Relaxed surfaces of MoSnO4F2 (P-1)

Miller indices refer to the conventional cell with roughly a = 5.5 Å, b = 5.5 Å, c = 7.2 Å, alpha = 101.3°, beta = 101.3°, gamma = 88.1°. A slab's termination, or an adsorbate's site, needn't be the most stable one. Unless it was free, the lattice is the bulk crystal's, which may come from another functional.

A (001) slab (8 F, 4 Mo, 16 O and 4 Sn atoms), relaxed in r2SCAN+rVV10:
32
Lattice="5.5071 0 0 -0.2698 5.5163 0 0 0 27.5913" pbc="T T F"
F 0.511 3.516 7.321
O 3.525 0.37 7.46
Mo 3.348 0.671 9.082
O 2.06 1.879 9.128
Sn 0.576 3.297 9.196
F 4.618 4.669 9.426
O 4.776 1.788 9.587
O 1.991 4.691 9.733
O 0.588 3.17 11.298
O 3.551 0.572 11.443
F 3.447 3.197 11.645
O 0.774 0.464 11.789
Sn 1.995 4.574 11.849
Mo 5 1.659 11.918
O 4.869 1.928 13.559
F 1.998 4.36 13.744
F 4.728 4.671 13.847
O 2.127 1.587 14.033
Mo 1.996 1.856 15.673
Sn 4.731 4.457 15.742
O 0.715 3.051 15.803
F 3.549 0.317 15.946
O 3.445 2.943 16.149
O 0.901 0.345 16.293
O 4.735 4.339 17.859
O 2.22 1.727 18.004
F 2.109 4.361 18.165
Sn 0.913 0.218 18.396
O 4.936 1.636 18.463
Mo 3.648 2.843 18.509
O 3.471 3.144 20.131
F 0.708 5.515 20.27

A (001) slab (12 F, 6 Mo, 24 O and 6 Sn atoms), relaxed in r2SCAN+rVV10 with the first 20 atoms held:
48
Lattice="5.5071 0 0 -0.2698 5.5163 0 0 0 34.1361" pbc="T T F"
O 4.866 1.915 13.567
F 1.997 4.373 13.757
F 4.729 4.658 13.835
O 2.13 1.599 14.025
Mo 1.992 1.855 15.668
Sn 4.735 4.466 15.734
O 0.696 3.035 15.802
F 3.57 0.345 15.93
O 3.426 2.972 16.155
O 0.929 0.326 16.281
O 4.728 4.36 17.855
O 2.231 1.714 17.981
F 2.086 4.341 18.206
O 4.96 1.651 18.334
Sn 0.922 0.22 18.402
Mo 3.664 2.831 18.468
O 3.526 3.087 20.111
F 0.927 0.028 20.301
F 3.66 0.313 20.38
O 0.79 2.771 20.569
F 0.514 3.514 7.329
O 3.524 0.371 7.468
Mo 3.346 0.669 9.091
O 2.053 1.872 9.137
Sn 0.575 3.296 9.204
F 4.622 4.674 9.431
O 4.769 1.793 9.596
O 1.995 4.686 9.74
O 0.585 3.17 11.308
O 3.553 0.566 11.448
F 3.443 3.193 11.656
O 0.776 0.466 11.791
Mo 4.999 1.656 11.924
Sn 1.994 4.571 11.859
Mo 0.658 3.03 22.212
Sn 3.663 0.115 22.277
O 4.88 4.22 22.345
F 2.213 1.493 22.48
O 2.104 4.12 22.688
O 5.071 1.516 22.829
O 3.662 0 24.396
O 0.887 2.893 24.54
F 1.034 0.012 24.705
Sn 5.081 1.39 24.933
O 3.604 2.814 24.999
Mo 2.311 4.017 25.046
O 2.132 4.315 26.668
F 5.142 1.172 26.808
